Relaxed structures from a DFT study of SiMe3(OEt) adsorbed on Si(100)-(2×1), with one OH and one H on each dimer, and every OH on the same side of the row

They can include metastable forms and reference structures, such as a clean host or a free molecule. Learned potentials proposed many of the starting structures, and made any amorphous part.

A slab (C5H38O5Si57), relaxed in r2SCAN+rVV10 with the first 32 atoms held:
105
Lattice="10.8715 0 0 0 10.8715 0 0 0 35" pbc="T T F"
H 0.806 0.806 5.006
H 6.239 0.804 5
H 1.912 1.912 5.006
H 7.35 1.914 5
H 3.524 3.524 5.006
H 8.957 3.522 5
H 4.63 4.63 5.006
H 10.068 4.632 5
H 0.804 6.239 5
H 6.242 6.242 5.006
H 7.348 7.348 5.006
H 1.914 7.35 5
H 3.522 8.957 5
H 8.959 8.959 5.006
H 4.632 10.068 5
H 10.066 10.066 5.006
Si 0 0 5.928
Si 5.436 0 5.928
Si 2.718 2.718 5.928
Si 8.154 2.718 5.928
Si 0 5.436 5.928
Si 5.436 5.436 5.928
Si 2.718 8.154 5.928
Si 8.154 8.154 5.928
Si 4.077 1.359 7.287
Si 9.513 1.359 7.287
Si 1.359 4.077 7.287
Si 6.795 4.077 7.287
Si 4.077 6.795 7.287
Si 9.513 6.795 7.287
Si 1.359 9.513 7.287
Si 6.795 9.513 7.287
Si 8.132 0.022 8.645
Si 5.46 2.696 8.643
Si 10.848 2.741 8.642
Si 8.167 5.421 8.646
Si 2.696 5.46 8.643
Si 0.021 8.135 8.644
Si 5.414 8.175 8.647
Si 2.746 10.842 8.64
Si 1.361 1.35 9.906
Si 4.083 4.083 9.918
Si 6.789 6.801 9.939
Si 9.51 9.512 9.927
Si 6.794 1.356 10.08
Si 9.507 4.081 10.072
Si 1.362 6.802 10.078
Si 4.08 9.508 10.087
Si 2.735 2.696 11.212
Si 0.018 10.859 11.236
Si 5.433 5.432 11.26
Si 8.158 8.155 11.261
Si 8.155 2.717 11.47
Si 10.868 5.442 11.461
Si 2.727 8.145 11.489
Si 5.447 10.861 11.485
Si 9.59 1.283 12.701
Si 4.012 1.421 12.716
Si 1.426 3.988 12.662
Si 6.732 4.14 12.732
Si 9.452 6.863 12.737
Si 1.297 9.576 12.735
Si 4.142 6.716 12.76
Si 6.871 9.443 12.759
Si 2.213 0.515 13.93
Si 0.501 2.224 13.916
Si 4.928 3.216 13.927
Si 3.176 4.893 13.93
Si 7.655 5.935 13.943
Si 10.369 8.663 13.949
Si 5.942 7.654 13.982
Si 8.667 10.391 13.964
H 2.578 0.18 15.34
H 5.285 2.839 15.332
H 8.036 5.557 15.341
H 10.739 8.295 15.352
O 8.245 0.006 15.497
O 0.014 2.661 15.453
O 2.566 5.17 15.45
O 5.564 8.151 15.51
H 8.79 0.716 15.852
H 0.548 3.357 15.853
H 3.175 5.606 16.079
H 5.065 7.533 16.072
H 2.373 8.511 16.408
H 5.813 5.208 16.661
O 4.258 6.388 17.227
H 3.705 9.388 17.156
C 2.829 8.772 17.367
H 3.95 3.735 17.51
C 5.276 5.432 17.586
H 1.258 5.952 17.732
H 2.105 9.379 17.916
C 4.697 4.167 18.179
H 5.491 3.432 18.321
H 5.982 5.909 18.272
Si 3.273 7.239 18.306
C 1.751 6.229 18.667
H 4.231 4.355 19.149
H 1.969 5.313 19.219
H 1.039 6.813 19.257
H 5.164 8.152 19.616
C 4.255 7.594 19.848
H 4.539 6.686 20.383
H 3.661 8.203 20.534

A slab (C5H38O5Si57), relaxed in r2SCAN+rVV10 with the first 32 atoms held:
105
Lattice="10.8715 0 0 0 10.8715 0 0 0 35" pbc="T T F"
H 0.806 0.806 5.006
H 6.239 0.804 5
H 1.912 1.912 5.006
H 7.35 1.914 5
H 3.524 3.524 5.006
H 8.957 3.522 5
H 4.63 4.63 5.006
H 10.068 4.632 5
H 0.804 6.239 5
H 6.242 6.242 5.006
H 7.348 7.348 5.006
H 1.914 7.35 5
H 3.522 8.957 5
H 8.959 8.959 5.006
H 4.632 10.068 5
H 10.066 10.066 5.006
Si 0 0 5.928
Si 5.436 0 5.928
Si 2.718 2.718 5.928
Si 8.154 2.718 5.928
Si 0 5.436 5.928
Si 5.436 5.436 5.928
Si 2.718 8.154 5.928
Si 8.154 8.154 5.928
Si 4.077 1.359 7.287
Si 9.513 1.359 7.287
Si 1.359 4.077 7.287
Si 6.795 4.077 7.287
Si 4.077 6.795 7.287
Si 9.513 6.795 7.287
Si 1.359 9.513 7.287
Si 6.795 9.513 7.287
Si 8.133 0.025 8.644
Si 5.463 2.704 8.643
Si 10.846 2.74 8.642
Si 8.165 5.413 8.646
Si 2.697 5.462 8.644
Si 0.028 8.138 8.644
Si 5.411 8.174 8.645
Si 2.737 10.839 8.642
Si 1.349 1.345 9.912
Si 4.089 4.093 9.922
Si 6.777 6.785 9.932
Si 9.521 9.522 9.922
Si 6.8 1.367 10.077
Si 9.506 4.075 10.075
Si 1.369 6.806 10.081
Si 4.07 9.501 10.083
Si 2.744 2.688 11.191
Si 8.178 8.129 11.212
Si 10.87 0.004 11.269
Si 5.418 5.446 11.292
Si 8.156 2.72 11.491
Si 0.005 5.437 11.451
Si 2.727 8.143 11.512
Si 5.439 10.867 11.453
Si 1.446 3.982 12.628
Si 4.016 1.42 12.703
Si 6.728 4.146 12.747
Si 9.454 6.855 12.718
Si 6.873 9.423 12.659
Si 1.296 9.586 12.747
Si 9.578 1.302 12.77
Si 4.127 6.719 12.829
Si 2.222 0.525 13.932
Si 0.528 2.255 13.937
Si 4.932 3.199 13.936
Si 7.665 5.945 13.945
Si 10.359 8.658 13.933
Si 8.623 10.343 13.925
Si 3.163 4.857 13.968
Si 5.969 7.682 13.963
H 2.614 0.198 15.335
H 5.29 2.785 15.327
H 8.066 5.588 15.341
H 10.685 8.292 15.344
O 2.444 5.012 15.447
O 0.147 2.78 15.467
O 5.614 8.221 15.501
O 8.007 10.637 15.455
H 0.733 3.485 15.777
H 6.163 8.964 15.781
H 8.525 0.348 16.019
H 2.355 8.479 16.019
H 2.902 5.378 16.238
H 5.404 5.474 16.269
H 0.407 6.133 16.675
C 2.355 8.74 17.081
H 1.571 9.485 17.238
C 5.483 5.305 17.346
H 3.314 9.218 17.295
H 5.171 4.282 17.561
H 6.533 5.419 17.62
O 3.254 6.094 17.744
C 0.465 6.394 17.734
H 4.931 7.317 17.84
H 10.495 7.053 17.961
C 4.63 6.296 18.097
Si 2.079 7.226 18.125
H 0.343 5.478 18.317
H 4.737 6.16 19.178
C 2.21 7.641 19.939
H 3.16 8.123 20.179
H 1.413 8.329 20.231
H 2.119 6.746 20.559

A slab (C5H38O5Si57), relaxed in r2SCAN+rVV10 with the first 32 atoms held:
105
Lattice="10.8715 0 0 0 10.8715 0 0 0 35" pbc="T T F"
H 0.806 0.806 5.006
H 6.239 0.804 5
H 1.912 1.912 5.006
H 7.35 1.914 5
H 3.524 3.524 5.006
H 8.957 3.522 5
H 4.63 4.63 5.006
H 10.068 4.632 5
H 0.804 6.239 5
H 6.242 6.242 5.006
H 7.348 7.348 5.006
H 1.914 7.35 5
H 3.522 8.957 5
H 8.959 8.959 5.006
H 4.632 10.068 5
H 10.066 10.066 5.006
Si 0 0 5.928
Si 5.436 0 5.928
Si 2.718 2.718 5.928
Si 8.154 2.718 5.928
Si 0 5.436 5.928
Si 5.436 5.436 5.928
Si 2.718 8.154 5.928
Si 8.154 8.154 5.928
Si 4.077 1.359 7.287
Si 9.513 1.359 7.287
Si 1.359 4.077 7.287
Si 6.795 4.077 7.287
Si 4.077 6.795 7.287
Si 9.513 6.795 7.287
Si 1.359 9.513 7.287
Si 6.795 9.513 7.287
Si 8.129 0.021 8.644
Si 5.448 2.692 8.644
Si 10.852 2.742 8.645
Si 8.185 5.418 8.643
Si 2.693 5.456 8.645
Si 0.018 8.123 8.642
Si 5.415 8.179 8.643
Si 2.744 10.859 8.645
Si 1.37 1.374 9.929
Si 4.058 4.063 9.927
Si 6.808 6.805 9.916
Si 9.503 9.499 9.917
Si 6.787 1.355 10.077
Si 9.524 4.085 10.082
Si 1.351 6.785 10.083
Si 4.082 9.521 10.077
Si 5.468 5.405 11.197
Si 0.029 10.837 11.202
Si 2.701 2.732 11.296
Si 8.148 8.159 11.27
Si 5.436 0 11.495
Si 8.161 2.712 11.451
Si 0.012 5.426 11.511
Si 2.719 8.153 11.453
Si 9.601 1.261 12.636
Si 4.162 6.699 12.633
Si 4.004 1.425 12.749
Si 6.737 4.131 12.709
Si 9.447 6.864 12.741
Si 1.301 9.573 12.721
Si 1.413 4.011 12.835
Si 6.857 9.453 12.779
Si 4.95 3.221 13.938
Si 7.641 5.931 13.926
Si 5.9 7.611 13.917
Si 10.371 8.668 13.938
Si 8.682 10.405 13.944
Si 2.204 0.495 13.951
Si 0.435 2.162 13.976
Si 3.271 4.97 13.958
H 2.571 0.087 15.341
H 5.354 2.87 15.334
H 7.972 5.555 15.335
H 10.747 8.317 15.343
O 5.249 7.872 15.441
O 8.306 0.054 15.477
O 10.611 2.363 15.458
O 2.994 5.56 15.493
H 10.545 5.477 15.725
H 3.567 6.309 15.707
H 8.867 0.782 15.78
H 5.763 8.414 16.047
H 0.083 3.059 16.075
H 3.382 3.101 16.818
C 0.024 5.536 16.76
H 0.825 6.279 16.786
O 0.566 4.251 17.078
H 2.263 1.793 17.223
H 9.324 6.863 17.375
C 2.8 2.655 17.627
H 8.976 5.15 17.66
C 9.759 5.91 17.685
H 3.059 5.895 18.117
Si 1.614 3.897 18.331
H 3.499 2.284 18.381
H 10.107 6.015 18.715
C 2.469 5.444 18.916
H 1.767 6.192 19.289
H 0.073 2.264 19.364
C 0.629 3.135 19.719
H 3.148 5.199 19.737
H 10.78 3.84 20.14
H 1.282 2.803 20.53

A slab (C5H38O5Si57), relaxed in r2SCAN+rVV10 with the first 32 atoms held:
105
Lattice="10.8715 0 0 0 10.8715 0 0 0 35" pbc="T T F"
H 0.806 0.806 5.006
H 6.239 0.804 5
H 1.912 1.912 5.006
H 7.35 1.914 5
H 3.524 3.524 5.006
H 8.957 3.522 5
H 4.63 4.63 5.006
H 10.068 4.632 5
H 0.804 6.239 5
H 6.242 6.242 5.006
H 7.348 7.348 5.006
H 1.914 7.35 5
H 3.522 8.957 5
H 8.959 8.959 5.006
H 4.632 10.068 5
H 10.066 10.066 5.006
Si 0 0 5.928
Si 5.436 0 5.928
Si 2.718 2.718 5.928
Si 8.154 2.718 5.928
Si 0 5.436 5.928
Si 5.436 5.436 5.928
Si 2.718 8.154 5.928
Si 8.154 8.154 5.928
Si 4.077 1.359 7.287
Si 9.513 1.359 7.287
Si 1.359 4.077 7.287
Si 6.795 4.077 7.287
Si 4.077 6.795 7.287
Si 9.513 6.795 7.287
Si 1.359 9.513 7.287
Si 6.795 9.513 7.287
Si 8.133 0.026 8.643
Si 5.463 2.704 8.644
Si 10.846 2.739 8.643
Si 8.165 5.412 8.645
Si 2.699 5.461 8.644
Si 0.029 8.138 8.644
Si 5.411 8.175 8.646
Si 2.736 10.84 8.642
Si 1.349 1.344 9.913
Si 4.09 4.092 9.924
Si 6.776 6.784 9.931
Si 9.523 9.525 9.92
Si 6.8 1.366 10.078
Si 9.503 4.074 10.076
Si 1.372 6.806 10.08
Si 4.07 9.503 10.084
Si 2.747 2.685 11.193
Si 8.18 8.13 11.205
Si 10.869 0.006 11.271
Si 5.417 5.448 11.295
Si 0.006 5.435 11.445
Si 8.154 2.717 11.494
Si 2.73 8.145 11.512
Si 5.438 10.869 11.457
Si 1.445 3.98 12.623
Si 4.016 1.421 12.713
Si 6.725 4.145 12.749
Si 9.459 6.855 12.707
Si 6.876 9.419 12.653
Si 1.295 9.585 12.745
Si 9.577 1.301 12.777
Si 4.129 6.724 12.834
Si 2.218 0.521 13.936
Si 0.53 2.258 13.94
Si 4.921 3.213 13.943
Si 7.677 5.94 13.936
Si 10.361 8.652 13.931
Si 8.623 10.335 13.924
Si 3.144 4.874 13.972
Si 5.986 7.676 13.963
H 2.603 0.181 15.341
H 5.288 2.795 15.332
H 8.093 5.59 15.326
H 10.688 8.283 15.341
O 2.397 5.05 15.434
O 0.164 2.792 15.47
O 5.668 8.221 15.507
O 7.995 10.614 15.452
H 0.726 3.529 15.752
H 2.916 7.964 15.84
H 6.224 8.967 15.767
H 8.53 0.28 16.043
H 2.835 5.475 16.21
H 6.118 4.774 16.625
C 2.577 8.137 16.863
H 1.561 7.753 16.966
H 2.56 9.216 17.031
H 3.562 3.108 17.191
C 6.169 5.105 17.665
O 3.454 6.049 17.662
H 6.556 6.127 17.661
H 4.526 7.827 17.71
C 3.5 7.473 17.853
C 3.72 3.332 18.248
H 6.9 4.472 18.174
Si 4.492 5.009 18.461
H 4.359 2.548 18.66
H 2.751 3.277 18.749
H 3.19 7.694 18.88
C 4.586 5.507 20.256
H 5.037 6.494 20.38
H 3.598 5.527 20.719
H 5.201 4.798 20.815

A slab (C5H38O5Si57), relaxed in r2SCAN+rVV10 with the first 32 atoms held:
105
Lattice="10.8715 0 0 0 10.8715 0 0 0 35" pbc="T T F"
H 0.806 0.806 5.006
H 6.239 0.804 5
H 1.912 1.912 5.006
H 7.35 1.914 5
H 3.524 3.524 5.006
H 8.957 3.522 5
H 4.63 4.63 5.006
H 10.068 4.632 5
H 0.804 6.239 5
H 6.242 6.242 5.006
H 7.348 7.348 5.006
H 1.914 7.35 5
H 3.522 8.957 5
H 8.959 8.959 5.006
H 4.632 10.068 5
H 10.066 10.066 5.006
Si 0 0 5.928
Si 5.436 0 5.928
Si 2.718 2.718 5.928
Si 8.154 2.718 5.928
Si 0 5.436 5.928
Si 5.436 5.436 5.928
Si 2.718 8.154 5.928
Si 8.154 8.154 5.928
Si 4.077 1.359 7.287
Si 9.513 1.359 7.287
Si 1.359 4.077 7.287
Si 6.795 4.077 7.287
Si 4.077 6.795 7.287
Si 9.513 6.795 7.287
Si 1.359 9.513 7.287
Si 6.795 9.513 7.287
Si 8.132 0.025 8.644
Si 5.46 2.701 8.645
Si 10.849 2.738 8.643
Si 8.172 5.412 8.645
Si 2.696 5.46 8.644
Si 0.025 8.134 8.644
Si 5.411 8.177 8.642
Si 2.738 10.846 8.644
Si 1.355 1.353 9.922
Si 4.081 4.085 9.925
Si 6.784 6.791 9.921
Si 9.517 9.518 9.921
Si 6.8 1.365 10.079
Si 9.51 4.072 10.077
Si 1.363 6.797 10.08
Si 4.076 9.51 10.081
Si 2.735 2.7 11.224
Si 8.166 8.137 11.222
Si 5.434 5.439 11.264
Si 0.002 10.867 11.257
Si 5.443 0 11.466
Si 8.159 2.716 11.489
Si 0.005 5.427 11.463
Si 2.727 8.148 11.488
Si 4.02 1.424 12.721
Si 1.439 3.991 12.688
Si 6.729 4.147 12.738
Si 9.444 6.848 12.709
Si 6.873 9.432 12.691
Si 1.3 9.578 12.733
Si 9.582 1.286 12.754
Si 4.144 6.727 12.77
Si 2.228 0.506 13.934
Si 0.516 2.222 13.947
Si 4.935 3.218 13.942
Si 7.655 5.944 13.945
Si 10.368 8.637 13.916
Si 8.649 10.336 13.941
Si 3.2 4.907 13.954
Si 5.953 7.672 13.96
H 2.611 0.152 15.332
H 5.302 2.855 15.342
H 8.038 5.583 15.344
H 10.697 8.243 15.317
O 0.046 2.653 15.483
O 2.651 5.196 15.497
O 5.516 8.157 15.494
O 8.098 10.64 15.488
H 0.64 3.26 15.938
H 2.836 6.055 15.891
H 2.414 8.387 15.925
H 6.07 8.857 15.861
H 8.734 0.183 16.082
H 5.005 0.196 16.285
H 0.336 10.722 16.448
H 1.459 7.321 16.978
C 2.255 8.07 16.959
C 5.186 0.427 17.337
H 3.179 7.609 17.32
H 6.246 0.271 17.545
H 4.951 1.48 17.493
H 10.253 9.654 17.497
C 0.222 10.351 17.47
Si 1.788 9.523 18.047
O 2.955 10.685 17.958
H 10.859 0.335 18.109
H 4.566 9.371 18.061
C 4.328 10.431 18.229
H 4.529 10.649 19.285
C 1.604 8.912 19.802
H 0.825 8.149 19.877
H 2.533 8.467 20.166
H 1.339 9.729 20.477

The free adsorbate (C5H14OSi), relaxed in r2SCAN+rVV10:
21
C5H14OSi
Si -0.404 0.698 -0.069
C -0.866 2.241 -1
H -1.553 2.864 -0.423
H 0.017 2.839 -1.235
H -1.356 1.989 -1.942
C 0.538 1.107 1.492
H 0.808 0.212 2.056
H -0.072 1.732 2.15
H 1.457 1.657 1.276
C -1.952 -0.255 0.363
H -2.479 -0.567 -0.541
H -1.737 -1.151 0.948
H -2.637 0.365 0.948
C 1.025 -2.4 -0.236
C 1.577 -1.08 -0.74
O 0.557 -0.165 -1.1
H 0.482 -2.268 0.702
H 0.342 -2.831 -0.969
H 1.837 -3.108 -0.058
H 2.236 -0.633 0.016
H 2.18 -1.245 -1.637
